Relaxed crystal structures

LaMnCoGe2 (P4/nmm), relaxed in r2SCAN:
{"group": "P4/nmm", "origin": 2, "cell": {"a": 4.201, "c": 10.477}, "sites": [["Mn", "2a", 0.75, 0.25, 0], ["Co", "2b", 0.75, 0.25, 0.5], ["La", "2c", 0.25, 0.25, 0.7317], ["Ge", "2c", 0.25, 0.25, 0.1398], ["Ge", "2c", 0.25, 0.25, 0.398]]}

LaMnCoSi2 (P4/nmm), relaxed in r2SCAN:
{"group": "P4/nmm", "origin": 2, "cell": {"a": 4.115, "c": 10.229}, "sites": [["Mn", "2a", 0.75, 0.25, 0], ["Co", "2b", 0.75, 0.25, 0.5], ["La", "2c", 0.25, 0.25, 0.7345], ["Si", "2c", 0.25, 0.25, 0.141], ["Si", "2c", 0.25, 0.25, 0.3985]]}

BaMnCoP2 (P4/nmm), relaxed in r2SCAN:
{"group": "P4/nmm", "origin": 2, "cell": {"a": 3.927, "c": 12.627}, "sites": [["Mn", "2a", 0.75, 0.25, 0], ["Co", "2b", 0.75, 0.25, 0.5], ["Ba", "2c", 0.25, 0.25, 0.737], ["P", "2c", 0.25, 0.25, 0.1109], ["P", "2c", 0.25, 0.25, 0.4184]]}

CaMnCoSi2 (P4/nmm), relaxed in r2SCAN:
{"group": "P4/nmm", "origin": 2, "cell": {"a": 3.947, "c": 10.237}, "sites": [["Mn", "2a", 0.75, 0.25, 0], ["Co", "2b", 0.75, 0.25, 0.5], ["Ca", "2c", 0.25, 0.25, 0.7379], ["Si", "2c", 0.25, 0.25, 0.143], ["Si", "2c", 0.25, 0.25, 0.3901]]}

KMnCoP2 (P4/nmm), relaxed in r2SCAN:
{"group": "P4/nmm", "origin": 2, "cell": {"a": 3.753, "c": 13.468}, "sites": [["Mn", "2a", 0.75, 0.25, 0], ["Co", "2b", 0.75, 0.25, 0.5], ["K", "2c", 0.25, 0.25, 0.7461], ["P", "2c", 0.25, 0.25, 0.1057], ["P", "2c", 0.25, 0.25, 0.4153]]}

Na3Mn2Co2P4 (I4mm), relaxed in r2SCAN:
{"group": "I4mm", "cell": {"a": 3.899, "c": 23.511}, "sites": [["Mn", "4b", 0, 0.5, 0], ["Co", "4b", 0, 0.5, 0.2161], ["P", "2a", 0, 0, 0.0582], ["P", "2a", 0, 0, 0.1722], ["P", "2a", 0, 0, 0.7632], ["P", "2a", 0, 0, 0.4391], ["Na", "2a", 0, 0, 0.6138], ["Na", "2a", 0, 0, 0.3118], ["Na", "2a", 0, 0, 0.8944]]}

MnCoPt2Al2 (P4/mmm), relaxed in r2SCAN:
{"group": "P4/mmm", "cell": {"a": 2.867, "c": 9.872}, "sites": [["Mn", "1a", 0, 0, 0], ["Pt", "2h", 0.5, 0.5, 0.1923], ["Al", "2g", 0, 0, 0.3587], ["Co", "1d", 0.5, 0.5, 0.5]]}

SrMnCoGe2 (P4/nmm), relaxed in r2SCAN:
{"group": "P4/nmm", "origin": 2, "cell": {"a": 4.153, "c": 10.957}, "sites": [["Mn", "2a", 0.75, 0.25, 0], ["Co", "2b", 0.75, 0.25, 0.5], ["Sr", "2c", 0.25, 0.25, 0.741], ["Ge", "2c", 0.25, 0.25, 0.134], ["Ge", "2c", 0.25, 0.25, 0.3949]]}

SrMnCoP2 (P4/nmm), relaxed in r2SCAN:
{"group": "P4/nmm", "origin": 2, "cell": {"a": 3.883, "c": 11.95}, "sites": [["Mn", "2a", 0.75, 0.25, 0], ["Co", "2b", 0.75, 0.25, 0.5], ["Sr", "2c", 0.25, 0.25, 0.7353], ["P", "2c", 0.25, 0.25, 0.1184], ["P", "2c", 0.25, 0.25, 0.412]]}

BaMnCoP2 (P4/mmm), relaxed in r2SCAN:
{"group": "P4/mmm", "cell": {"a": 3.927, "c": 25.253}, "sites": [["Ba", "1a", 0, 0, 0], ["Ba", "1b", 0, 0, 0.5], ["Ba", "2h", 0.5, 0.5, 0.2632], ["Mn", "4i", 0, 0.5, 0.1317], ["Co", "4i", 0, 0.5, 0.3816], ["P", "2h", 0.5, 0.5, 0.0762], ["P", "2g", 0, 0, 0.1872], ["P", "2g", 0, 0, 0.3409], ["P", "2h", 0.5, 0.5, 0.4225]]}

BaMnCoP2 (Cmme), relaxed in r2SCAN:
{"group": "Cmme", "cell": {"a": 5.646, "b": 12.554, "c": 5.511}, "sites": [["Mn", "4a", 0.25, 0, 0], ["Co", "4b", 0.25, 0, 0.5], ["Ba", "4g", 0, 0.25, 0.7466], ["P", "8m", 0, 0.0956, 0.2651]]}
